Relaxed structures from a DFT study of interstitial H in amorphous InGaZnO4 of low density (5.24 g/cm³)

They can include metastable forms and reference structures, such as a clean host or a free molecule. Learned potentials proposed many of the starting structures, and made any amorphous part.

A periodic cell (24 Ga, 1 H, 24 In, 96 O and 24 Zn atoms, charge -1), relaxed in r2SCAN:
169
Lattice="13.4327 0 0 0 13.4327 0 0 0 13.4327" pbc="T T T"
O 1.782 2.857 0.329
Zn 7.162 12.479 0.427
Ga 3.505 2.103 0.545
Zn 7.207 3.815 0.457
O 4.057 5.819 0.487
O 9.805 8.273 0.711
O 12.83 9.857 0.729
In 5.9 6.762 0.791
In 1.561 9.879 0.848
O 12.842 4.787 0.857
In 9.43 6.25 0.867
Ga 8.489 9.403 1.198
In 4.182 12.653 1.421
O 3.318 10.691 1.5
Ga 0.81 3.779 1.578
O 7.21 8.139 1.626
O 7.836 5.323 1.732
In 13.341 6.755 1.823
Zn 3.044 6.577 1.916
H 10.707 5.727 1.979
O 4.231 1.401 2.067
O 6.949 2.799 2.107
O 6.455 13.109 2.128
O 1.643 7.96 2.154
Zn 11.6 4.175 2.481
O 1.58 5.201 2.494
O 13.051 2.776 2.553
Ga 12.503 10.069 2.557
Ga 5.954 1.45 2.692
O 8.488 10.46 2.675
O 4.74 7.359 2.782
O 5.644 10.353 2.813
Ga 6.133 8.602 3.021
O 0.83 10.599 2.961
O 10.045 3.292 3.104
O 12.348 8.268 3.072
Ga 3.867 10.549 3.262
In 8.056 4.038 3.399
O 11.29 11 3.527
O 3.476 12.391 3.484
O 12.427 5.679 3.57
In 7.018 11.71 3.608
Zn 1.452 8.875 3.836
O 0.029 0.078 3.97
O 9.572 7.793 3.986
Zn 1.457 12.185 3.99
Ga 11.29 7.111 4.122
Ga 13.373 1.897 4.152
Zn 0.754 4.785 4.317
In 9.648 9.948 4.354
O 5.863 1.139 4.485
O 3.401 9.323 4.513
Zn 11.848 12.579 4.52
Ga 10.209 2.202 4.575
O 1.325 2.942 4.733
O 7.156 5.269 4.739
O 6.508 8.294 4.781
O 10.294 0.351 4.909
O 8.442 2.599 5.029
Zn 8.008 6.982 4.951
Zn 4.365 13.248 5.022
In 4.558 7.55 5.101
O 11.923 2.561 5.233
O 8.389 11.511 5.195
O 5.677 11.839 5.299
O 4.302 5.563 5.505
O 0.964 8.986 5.634
Ga 6.998 1.786 5.775
O 2.097 11.756 5.803
O 11.514 7.033 5.946
O 1.056 5.721 5.958
Zn 6.044 4.907 6.245
Zn 1.985 2.014 6.285
O 10.247 9.636 6.312
O 12.299 11.866 6.338
In 0.014 7.422 6.399
O 3.616 0.777 6.487
Ga 7.07 11.933 6.456
Ga 9.552 0.211 6.582
In 2.684 9.889 6.601
O 7.689 0.32 6.71
O 5.989 2.933 6.809
O 8.49 6.854 6.79
O 0.45 1.016 6.879
In 2.833 5.248 6.872
Zn 10.087 7.832 7.023
O 3.652 8.035 6.998
In 0.672 12.371 7.146
Ga 11.038 10.946 7.247
In 12.278 2.227 7.297
O 10.087 1.834 7.412
O 3 3.286 7.373
Ga 4.451 2.189 7.48
O 10.014 12.377 7.864
O 5.879 5.704 8.071
O 7.044 11.302 8.115
O 1.101 10.194 8.197
O 3.888 11.063 8.178
Zn 3.518 13.018 8.155
O 13.074 7.617 8.444
O 12.888 3.877 8.481
In 7.472 7.104 8.523
O 2.308 5.99 8.741
O 11.555 10.082 8.815
O 4.353 1.148 8.984
Ga 9.172 2.155 8.985
In 4.192 7.356 8.957
O 9.454 8.073 8.995
Zn 5.612 10.298 9.008
O 1.654 12.745 8.963
O 5.993 8.404 9.071
Ga 13.214 9.319 9.136
Zn 8.355 12.133 9.149
In 0.117 5.75 9.191
O 12.168 1.446 9.336
Zn 6.64 4.315 9.269
O 7.504 2.6 9.53
Zn 10.923 13.303 9.746
In 2.442 10.758 9.775
Zn 0.256 0.309 9.892
O 9.066 0.428 9.874
Ga 11.945 3.295 10.033
O 8.227 5.623 9.985
Ga 10.192 9.484 9.956
O 10.127 3.193 10.16
O 3.401 8.974 10.242
O 5.058 4.021 10.293
O 11.73 5.436 10.267
O 9.179 10.919 10.43
Zn 2.533 5.156 10.531
In 10.027 6.605 10.503
O 12.366 12.391 10.507
In 4.351 2.168 10.779
O 6.003 11.009 10.792
O 2.468 3.29 10.945
O 0.267 9.575 10.891
O 3.92 6.491 11.003
O 3.276 12.167 11.124
O 0.814 6.028 11.182
O 10.877 8.395 11.251
O 5.721 0.65 11.382
In 7.714 1.252 11.375
Zn 8.819 4.218 11.354
Ga 5.077 12.387 11.521
O 1.046 0.865 11.572
O 12.894 3.364 11.648
Zn 0.665 7.868 11.891
Ga 3.714 8.146 11.902
Ga 1.113 2.647 11.971
In 12.695 11.139 12.105
In 4.824 4.906 12.162
Ga 9.189 11.418 12.209
In 12.365 5.369 12.325
Ga 2.046 12.949 12.277
O 10.076 5.533 12.419
O 8.131 2.883 12.504
Zn 6.115 10.004 12.46
O 8.423 13.058 12.572
O 4.648 2.892 12.84
O 6.698 5.424 12.816
O 5.271 8.379 12.838
O 10.791 10.866 12.822
O 2.203 8.468 12.863
O 1.077 11.598 12.965
Zn 11.361 8.804 13.15
O 12.716 7.273 13.251
O 7.894 10.494 13.258
O 5.395 11.877 13.294
O 3.157 0.355 13.423

A periodic cell (24 Ga, 1 H, 24 In, 96 O and 24 Zn atoms, charge -1), relaxed in HSE06:
169
Lattice="13.4327 0 0 0 13.4327 0 0 0 13.4327" pbc="T T T"
O 3.11 0.322 0.038
O 1.776 2.843 0.329
O 3.938 5.913 0.394
Zn 7.16 12.492 0.426
Zn 7.263 3.846 0.493
Ga 3.487 2.069 0.551
In 5.75 6.892 0.721
O 9.773 8.278 0.701
O 12.816 9.846 0.736
In 1.54 9.879 0.85
O 12.852 4.777 0.854
In 9.505 6.254 0.878
Ga 8.445 9.381 1.188
In 4.175 12.635 1.428
O 3.298 10.685 1.507
Ga 0.809 3.767 1.574
O 7.17 8.11 1.609
O 8.033 5.219 1.742
In 13.305 6.746 1.827
Zn 2.996 6.55 1.931
H 10.841 5.854 1.963
O 4.251 1.374 2.055
O 6.954 2.791 2.127
O 1.597 7.944 2.149
O 6.468 13.087 2.142
O 13.065 2.754 2.547
Zn 11.617 4.159 2.49
O 1.579 5.174 2.5
Ga 12.493 10.054 2.556
Ga 5.968 1.434 2.689
O 4.71 7.355 2.745
O 8.471 10.414 2.677
O 5.635 10.315 2.829
Ga 6.119 8.562 3.026
O 0.818 10.588 2.959
O 10.079 3.259 3.112
O 12.34 8.259 3.085
Ga 3.862 10.527 3.259
In 8.094 3.996 3.413
O 11.282 10.985 3.521
O 3.484 12.369 3.485
O 12.435 5.669 3.582
In 7.017 11.671 3.597
Zn 1.43 8.871 3.835
O 0.034 0.068 3.976
O 9.576 7.785 4.009
Zn 1.461 12.175 3.977
Ga 13.382 1.884 4.146
Ga 11.29 7.098 4.13
Zn 0.766 4.771 4.319
In 9.653 9.931 4.346
O 5.877 1.145 4.48
O 3.386 9.308 4.51
Zn 11.851 12.559 4.52
Ga 10.239 2.183 4.58
O 1.335 2.923 4.716
O 7.191 5.225 4.744
O 6.481 8.246 4.776
O 10.316 0.343 4.928
O 8.476 2.575 5.039
Zn 8.006 6.951 4.961
Zn 4.397 13.248 5.004
In 4.539 7.569 5.133
O 11.944 2.547 5.244
O 8.391 11.483 5.165
O 5.706 11.843 5.289
O 4.305 5.596 5.542
O 0.968 8.944 5.646
Ga 7.019 1.777 5.765
O 2.073 11.734 5.803
O 1.075 5.721 5.951
O 11.519 7.026 5.95
Zn 6.056 4.9 6.247
Zn 1.999 2.009 6.269
O 10.258 9.645 6.303
O 12.311 11.857 6.349
In 0.011 7.394 6.404
Ga 7.104 11.929 6.436
O 3.63 0.773 6.47
Ga 9.576 0.226 6.598
In 2.652 9.883 6.604
O 7.717 0.312 6.693
O 6.001 2.913 6.793
O 8.478 6.876 6.803
O 0.456 1.031 6.885
In 2.829 5.239 6.88
Zn 10.081 7.841 7.017
O 3.661 8.074 7.016
In 0.673 12.395 7.129
In 12.298 2.248 7.302
O 3.02 3.284 7.345
Ga 11.046 10.942 7.251
O 10.112 1.839 7.43
Ga 4.463 2.185 7.457
O 10.033 12.381 7.864
O 5.911 5.694 8.079
O 7.077 11.306 8.094
Zn 3.522 13.037 8.139
O 1.113 10.191 8.227
O 3.902 11.08 8.157
O 13.093 7.618 8.439
O 12.883 3.904 8.48
In 7.477 7.099 8.537
O 2.302 5.994 8.729
O 11.547 10.068 8.816
O 1.657 12.75 8.934
O 4.346 1.175 8.975
Ga 9.189 2.159 8.993
In 4.189 7.381 8.961
O 9.455 8.063 9.004
Zn 5.644 10.308 8.977
O 5.995 8.402 9.058
Ga 13.214 9.32 9.143
Zn 8.384 12.132 9.144
In 0.108 5.767 9.207
O 12.194 1.465 9.331
Zn 6.662 4.33 9.307
O 7.526 2.604 9.53
In 2.488 10.788 9.738
Zn 10.941 13.337 9.754
Zn 0.276 0.314 9.897
O 9.076 0.439 9.882
Ga 11.965 3.301 10.032
O 8.234 5.637 10.022
Ga 10.182 9.479 9.958
O 10.153 3.189 10.161
O 3.361 8.978 10.221
O 5.089 4.033 10.34
O 11.729 5.451 10.277
O 9.174 10.914 10.44
Zn 2.528 5.186 10.532
In 10.027 6.609 10.518
O 12.376 12.413 10.514
In 4.34 2.196 10.761
O 5.97 11.051 10.765
O 2.465 3.312 10.931
O 0.169 9.547 10.915
O 3.93 6.504 10.985
O 3.252 12.173 11.135
O 0.803 6.037 11.182
O 10.818 8.397 11.275
O 5.706 0.676 11.364
In 7.699 1.264 11.365
Zn 8.886 4.197 11.37
Ga 5.055 12.42 11.514
O 1.078 0.879 11.565
O 12.909 3.372 11.643
Zn 0.621 7.872 11.914
Ga 3.66 8.152 11.877
Ga 1.129 2.657 11.967
In 12.68 11.145 12.091
In 4.803 4.895 12.194
Ga 9.186 11.427 12.213
In 12.368 5.362 12.33
Ga 2.021 12.94 12.295
O 10.1 5.521 12.426
Zn 6.113 10.054 12.423
O 8.096 2.895 12.488
O 8.408 13.066 12.556
O 4.583 2.883 12.83
O 2.169 8.505 12.844
O 5.219 8.454 12.786
O 10.791 10.893 12.819
O 6.614 5.455 12.944
O 1.041 11.598 12.972
Zn 11.339 8.813 13.159
O 12.685 7.254 13.264
O 7.884 10.501 13.256
O 5.386 11.914 13.284

A periodic cell (24 Ga, 1 H, 24 In, 96 O and 24 Zn atoms, charge -1), relaxed in r2SCAN:
169
Lattice="13.4327 0 0 0 13.4327 0 0 0 13.4327" pbc="T T T"
O 3.137 0.33 0.043
O 3.847 6.087 0.342
O 1.754 2.813 0.362
Zn 7.17 12.482 0.465
Ga 3.463 2.083 0.621
Zn 7.249 3.865 0.567
In 5.686 6.971 0.794
O 9.77 8.361 0.767
O 12.816 9.935 0.772
O 13.104 4.968 0.88
In 9.501 6.322 0.887
In 1.505 9.831 0.886
Ga 8.413 9.444 1.279
O 3.235 10.678 1.54
In 4.171 12.628 1.466
Ga 0.927 3.837 1.659
O 7.139 8.163 1.706
O 8.146 5.181 1.783
In 13.064 6.905 1.801
Zn 2.903 6.508 1.961
O 4.193 1.382 2.139
O 6.396 13.119 2.139
O 6.932 2.825 2.214
O 1.479 7.889 2.209
O 10.969 6.129 2.383
O 13.117 2.8 2.555
O 2.077 4.862 2.643
Ga 12.45 10.189 2.58
Ga 5.92 1.464 2.738
Zn 11.713 4.232 2.706
O 8.376 10.616 2.671
O 4.638 7.408 2.804
O 5.53 10.343 2.933
O 12.192 8.412 3.081
Ga 6.079 8.607 3.125
O 0.787 10.542 3.121
O 10.142 3.3 3.241
Ga 3.729 10.498 3.303
In 8.137 4.018 3.492
O 11.222 11.143 3.504
O 3.448 12.366 3.528
In 6.871 11.769 3.68
O 13.014 5.43 3.756
Ga 10.884 7.324 3.853
O 0.049 0.09 4.014
O 9.233 8.077 3.996
Zn 1.238 8.786 4.001
Zn 1.445 12.194 4.026
Ga 0.004 1.921 4.144
Zn 1.309 4.66 4.438
In 9.565 10.152 4.37
O 5.895 1.023 4.521
H 12.502 5.647 4.558
O 3.194 9.293 4.576
Zn 11.862 12.636 4.577
Ga 10.255 2.19 4.677
O 1.476 2.751 4.821
O 7.12 5.265 4.756
O 6.339 8.272 4.891
O 10.294 0.347 4.994
Zn 7.871 7.02 5.025
O 8.458 2.572 5.101
In 4.4 7.494 5.102
Zn 4.303 13.218 5.093
O 8.297 11.616 5.229
O 12.001 2.515 5.291
O 5.578 11.778 5.435
O 4.233 5.519 5.586
O 11.505 6.948 5.563
Ga 6.985 1.772 5.806
O 2.117 11.724 5.828
In 0.124 7.535 5.96
O 1.017 5.606 6.14
Zn 6.025 4.903 6.279
O 10.27 9.641 6.27
O 12.345 11.797 6.324
Zn 2 1.889 6.433
Ga 7.009 11.964 6.537
Ga 9.516 0.228 6.648
O 3.655 0.71 6.625
In 2.982 10.035 6.695
O 7.654 0.339 6.808
O 5.959 2.923 6.811
O 8.566 6.819 6.785
Zn 10.198 7.772 6.862
In 2.818 5.164 7.009
O 3.697 8.109 7.035
O 0.475 0.933 7.105
Ga 11.032 10.951 7.237
In 0.691 12.277 7.206
In 12.316 2.216 7.35
O 10.101 1.848 7.454
O 2.995 3.211 7.511
Ga 4.479 2.157 7.573
O 10.027 12.38 7.885
O 1.186 10.133 8.031
O 5.935 5.717 8.104
O 13.039 7.629 8.095
O 7.088 11.276 8.165
O 3.948 11.095 8.304
Zn 3.525 13.032 8.363
O 12.929 3.889 8.489
In 7.55 7.128 8.519
O 2.355 6.06 8.794
O 11.603 10.102 8.786
O 9.536 8.066 8.942
Ga 13.253 9.261 8.924
Ga 9.195 2.193 9.027
In 0.108 5.835 9.006
In 4.251 7.361 8.986
O 1.646 12.641 9.046
O 4.386 1.165 9.111
O 6.057 8.406 9.105
Zn 5.667 10.297 9.102
Zn 8.362 12.161 9.2
O 12.168 1.505 9.4
Zn 6.694 4.371 9.363
O 7.525 2.627 9.559
Zn 10.93 13.358 9.775
Zn 0.28 0.362 9.869
O 9.077 0.458 9.912
Ga 10.22 9.502 9.904
In 2.374 10.701 9.856
Ga 11.978 3.375 10.054
O 8.255 5.673 10.07
O 10.154 3.236 10.199
O 11.768 5.479 10.224
O 3.443 8.984 10.257
O 5.154 4.045 10.42
O 9.211 10.924 10.434
In 10.079 6.64 10.512
O 12.388 12.432 10.462
Zn 2.479 5.249 10.592
O 0.348 9.618 10.683
O 6.096 11.114 10.817
In 4.363 2.226 10.882
O 2.495 3.386 11.019
O 3.954 6.51 11.011
O 0.767 6.15 11.067
O 3.317 12.182 11.12
O 10.886 8.452 11.238
In 7.724 1.299 11.424
Zn 8.912 4.245 11.423
O 5.732 0.708 11.503
O 1.125 0.905 11.532
Ga 5.095 12.436 11.565
O 12.924 3.422 11.679
Zn 0.611 7.957 11.814
Ga 3.663 8.132 11.928
Ga 1.136 2.676 12.006
In 12.718 11.151 12.01
Ga 9.192 11.428 12.215
In 4.788 4.933 12.258
In 12.467 5.435 12.313
Ga 2.068 12.954 12.264
O 8.101 2.957 12.54
O 10.177 5.569 12.468
Zn 6.135 10.069 12.45
O 8.423 13.068 12.596
O 2.129 8.533 12.82
O 5.214 8.504 12.83
O 10.83 10.919 12.791
O 4.605 2.929 12.95
O 1.098 11.557 12.875
O 6.589 5.498 13.08
Zn 11.291 8.912 13.146
O 12.642 7.393 13.17
O 7.908 10.499 13.269
O 5.39 11.873 13.332

A periodic cell (24 Ga, 1 H, 24 In, 96 O and 24 Zn atoms, charge -1), relaxed in HSE06:
169
Lattice="13.4327 0 0 0 13.4327 0 0 0 13.4327" pbc="T T T"
O 3.112 0.311 0.074
O 3.814 6.121 0.302
O 1.752 2.804 0.361
Zn 7.171 12.487 0.473
Ga 3.455 2.066 0.62
Zn 7.272 3.853 0.569
In 5.649 6.99 0.779
O 9.745 8.341 0.755
O 12.812 9.927 0.775
O 13.116 4.976 0.869
In 9.53 6.308 0.886
In 1.499 9.838 0.892
Ga 8.394 9.42 1.274
In 4.165 12.623 1.476
Ga 0.919 3.831 1.647
O 3.223 10.684 1.557
O 7.113 8.152 1.7
O 8.211 5.138 1.768
In 13.063 6.904 1.793
Zn 2.895 6.496 1.955
O 4.22 1.367 2.119
O 6.948 2.813 2.218
O 1.466 7.88 2.2
O 6.416 13.104 2.165
O 10.986 6.132 2.38
O 13.113 2.794 2.543
O 2.083 4.841 2.624
Ga 12.451 10.178 2.578
Ga 5.937 1.456 2.736
Zn 11.711 4.226 2.706
O 8.383 10.579 2.67
O 4.624 7.392 2.797
O 5.523 10.321 2.944
O 12.198 8.403 3.077
Ga 6.056 8.582 3.12
O 0.784 10.538 3.11
O 10.147 3.288 3.243
Ga 3.729 10.5 3.315
In 8.148 4.005 3.484
O 11.224 11.126 3.504
O 3.45 12.365 3.533
O 13.015 5.417 3.75
In 6.886 11.726 3.668
Ga 10.905 7.313 3.858
O 0.041 0.086 4.003
O 9.258 8.064 4.015
Zn 1.236 8.783 3.993
Zn 1.441 12.191 4.016
Ga 13.428 1.913 4.13
Zn 1.315 4.644 4.418
In 9.578 10.133 4.366
O 5.885 1.078 4.524
H 12.52 5.64 4.554
O 3.198 9.293 4.584
Zn 11.855 12.627 4.572
Ga 10.262 2.187 4.677
O 1.472 2.733 4.793
O 7.152 5.244 4.755
O 6.327 8.247 4.879
O 10.297 0.351 4.997
Zn 7.871 7.011 5.032
O 8.474 2.576 5.107
In 4.394 7.512 5.128
Zn 4.34 13.246 5.072
O 8.302 11.579 5.211
O 12.005 2.506 5.295
O 5.613 11.809 5.41
O 4.248 5.551 5.618
O 11.519 6.934 5.565
Ga 6.998 1.783 5.803
O 2.08 11.699 5.827
In 0.128 7.525 5.968
O 1.053 5.616 6.104
Zn 6.041 4.896 6.28
O 10.293 9.643 6.263
O 12.339 11.814 6.342
Zn 2.003 1.891 6.41
Ga 7.036 11.971 6.519
O 3.655 0.707 6.613
Ga 9.536 0.242 6.654
In 2.94 10.029 6.706
O 7.677 0.341 6.779
O 5.965 2.91 6.818
O 8.554 6.842 6.798
Zn 10.191 7.774 6.846
In 2.819 5.168 7.009
O 3.686 8.129 7.047
O 0.473 0.948 7.101
Ga 11.033 10.951 7.242
In 0.684 12.298 7.197
In 12.33 2.237 7.351
O 10.122 1.849 7.47
O 3.003 3.218 7.473
Ga 4.474 2.155 7.555
O 10.018 12.373 7.869
O 5.971 5.703 8.109
O 13.06 7.635 8.105
O 1.177 10.141 8.054
O 7.082 11.315 8.158
O 3.934 11.093 8.294
Zn 3.519 13.039 8.347
O 12.918 3.92 8.48
In 7.547 7.119 8.533
O 2.349 6.06 8.782
O 11.588 10.094 8.793
Ga 13.244 9.27 8.937
Ga 9.209 2.199 9.035
In 0.101 5.853 9.025
In 4.23 7.392 8.996
O 9.519 8.059 8.964
O 1.641 12.642 9.028
O 4.361 1.186 9.103
O 6.045 8.403 9.079
Zn 5.683 10.306 9.085
Zn 8.402 12.155 9.183
O 12.196 1.529 9.399
Zn 6.705 4.371 9.383
O 7.543 2.623 9.567
In 2.385 10.711 9.843
Zn 10.951 13.419 9.832
Zn 0.297 0.368 9.88
O 9.091 0.468 9.921
Ga 10.206 9.494 9.913
Ga 11.993 3.391 10.051
O 8.267 5.678 10.093
O 10.176 3.237 10.196
O 11.768 5.492 10.233
O 3.403 8.977 10.263
O 9.195 10.911 10.445
O 5.171 4.046 10.451
In 10.077 6.64 10.521
O 12.392 12.459 10.493
Zn 2.476 5.262 10.584
O 0.316 9.63 10.697
O 6.046 11.111 10.82
In 4.361 2.24 10.869
O 2.496 3.397 11.014
O 3.956 6.513 11.002
O 0.762 6.164 11.064
O 3.289 12.175 11.14
O 10.861 8.445 11.246
In 7.712 1.294 11.415
Zn 8.951 4.227 11.436
O 5.722 0.708 11.474
O 1.142 0.914 11.538
Ga 5.072 12.443 11.569
O 12.941 3.438 11.671
Zn 0.6 7.97 11.827
Ga 3.645 8.123 11.934
Ga 1.146 2.683 12.005
In 12.713 11.161 12.016
Ga 9.186 11.424 12.22
In 4.774 4.928 12.272
In 12.473 5.439 12.312
Ga 2.049 12.952 12.287
O 8.103 2.94 12.529
O 10.193 5.562 12.473
Zn 6.125 10.081 12.453
O 8.414 13.065 12.588
O 5.2 8.512 12.818
O 2.12 8.559 12.82
O 10.83 10.922 12.779
O 4.568 2.92 12.935
O 1.065 11.575 12.906
O 6.542 5.483 13.135
O 12.633 7.385 13.173
Zn 11.276 8.909 13.152
O 7.903 10.497 13.275
O 5.384 11.9 13.339

A periodic cell (24 Ga, 24 In, 96 O and 24 Zn atoms), relaxed in r2SCAN:
168
Lattice="13.4327 0 0 0 13.4327 0 0 0 13.4327" pbc="T T T"
O 2.99 0.216 0.076
O 3.795 6.28 0.125
O 1.637 2.695 0.299
Zn 7.202 12.425 0.427
Ga 3.353 1.991 0.6
Zn 7.319 3.818 0.581
In 5.706 6.988 0.725
O 13.183 5.047 0.828
O 9.807 8.383 0.763
In 1.379 9.816 0.782
In 9.621 6.337 0.906
Ga 8.428 9.437 1.28
O 12.76 9.439 1.267
In 4.175 12.571 1.43
O 3.083 10.668 1.504
Ga 0.907 3.834 1.56
O 8.306 5.116 1.737
In 13.099 6.987 1.737
O 7.129 8.176 1.675
Zn 2.948 6.445 1.847
O 4.189 1.327 2.081
O 1.545 7.816 2.136
O 6.397 13.099 2.079
O 6.938 2.821 2.235
O 2.263 4.718 2.435
O 11.133 6.369 2.399
Ga 5.915 1.435 2.692
O 13.17 2.921 2.657
O 4.624 7.369 2.724
O 8.3 10.627 2.655
O 5.414 10.36 2.892
Ga 6.009 8.635 3.046
Ga 12.535 10.083 2.982
Zn 11.856 4.417 3.117
Ga 3.604 10.474 3.257
O 0.848 10.597 3.315
O 10.247 3.468 3.395
In 8.181 4.017 3.486
O 3.454 12.348 3.497
O 11.227 11.142 3.598
In 6.769 11.784 3.672
O 13.182 5.619 3.848
Zn 1.358 8.734 3.806
O 9.291 8.142 3.933
O 12.614 8.379 3.921
Ga 10.924 7.35 3.975
O 0.124 0.187 4.142
Zn 1.504 12.289 4.09
Ga 0.075 2.025 4.216
Zn 1.505 4.734 4.21
In 9.492 10.213 4.368
O 5.909 0.907 4.468
O 3.116 9.218 4.553
Zn 11.912 12.686 4.606
Ga 10.28 2.22 4.721
O 7.246 5.29 4.757
O 6.299 8.298 4.797
O 10.336 0.368 4.99
O 8.448 2.498 5.034
O 1.45 2.932 5.019
Zn 7.862 7.099 4.956
In 4.401 7.415 5.06
Zn 4.262 13.163 5.118
O 8.236 11.68 5.184
O 12.035 2.534 5.339
O 5.516 11.698 5.492
O 4.43 5.446 5.563
O 1.719 6.223 5.574
Ga 6.97 1.715 5.748
O 11.146 6.749 5.708
In 13.174 6.741 5.699
O 2.279 11.791 5.86
Zn 6.191 4.903 6.304
O 10.227 9.682 6.25
O 12.429 11.766 6.305
Zn 2.002 1.911 6.549
Ga 6.986 11.94 6.543
Ga 9.486 0.218 6.61
O 3.671 0.75 6.613
In 3.169 10.062 6.66
O 7.629 0.316 6.81
O 6 2.9 6.761
O 8.368 6.986 6.775
In 2.942 5.161 6.914
Zn 10.032 7.864 6.94
O 3.859 8.133 7.006
Ga 11.079 10.951 7.203
In 0.766 12.214 7.214
O 0.532 0.917 7.338
O 10.082 1.834 7.433
In 12.317 2.21 7.365
Ga 4.532 2.17 7.571
O 3.049 3.244 7.562
O 13.133 7.481 7.828
O 10.065 12.381 7.83
O 1.279 10.068 7.873
O 5.946 5.658 8.142
O 7.186 11.206 8.143
O 4.057 11.069 8.324
Zn 3.604 13.006 8.318
O 12.908 3.961 8.4
In 7.509 7.093 8.597
Ga 13.333 9.131 8.647
O 2.331 5.989 8.685
O 11.648 9.944 8.664
Ga 9.17 2.196 9.007
In 4.253 7.356 8.978
O 9.527 8.018 8.955
O 1.774 12.552 9.024
O 4.461 1.129 9.083
In 0.137 5.854 9.055
Zn 5.76 10.269 9.101
O 6.06 8.383 9.219
Zn 8.407 12.146 9.194
O 12.166 1.58 9.402
Zn 6.674 4.326 9.408
Zn 0.382 0.431 9.649
O 7.498 2.583 9.569
Zn 10.956 13.405 9.596
In 2.448 10.618 9.805
O 9.101 0.453 9.886
Ga 10.258 9.459 9.851
Ga 11.955 3.436 10.004
O 12.476 12.38 9.956
O 10.129 3.298 10.123
O 8.24 5.666 10.135
O 11.785 5.512 10.219
O 3.392 8.867 10.265
O 5.117 3.97 10.43
O 0.365 9.492 10.448
O 9.348 10.944 10.403
Zn 2.545 5.095 10.451
In 10.069 6.631 10.57
O 6.144 11.142 10.796
In 4.327 2.148 10.876
O 2.424 3.238 10.899
O 3.955 6.412 10.921
O 0.854 6.079 11.043
O 10.878 8.464 11.241
O 3.274 12.04 11.218
In 7.712 1.237 11.41
Zn 8.924 4.207 11.44
O 1.04 0.779 11.466
In 12.696 11.089 11.481
O 5.703 0.656 11.553
O 12.904 3.409 11.627
Ga 5.061 12.376 11.585
Zn 0.645 7.915 11.695
Ga 1.073 2.564 11.93
Ga 3.649 7.974 11.968
Ga 9.311 11.397 12.205
In 4.755 4.874 12.256
In 12.516 5.417 12.293
Ga 1.95 12.829 12.268
Zn 6.208 10.023 12.371
O 8.099 2.903 12.523
O 10.213 5.542 12.48
O 8.483 13.019 12.575
O 5.253 8.479 12.739
O 2.093 8.563 12.745
O 11.031 10.925 12.691
O 0.853 11.435 12.775
O 4.457 2.886 12.929
O 12.671 7.407 13.058
O 6.523 5.398 13.153
Zn 11.355 8.948 13.167
O 7.998 10.46 13.214
O 5.411 11.792 13.334
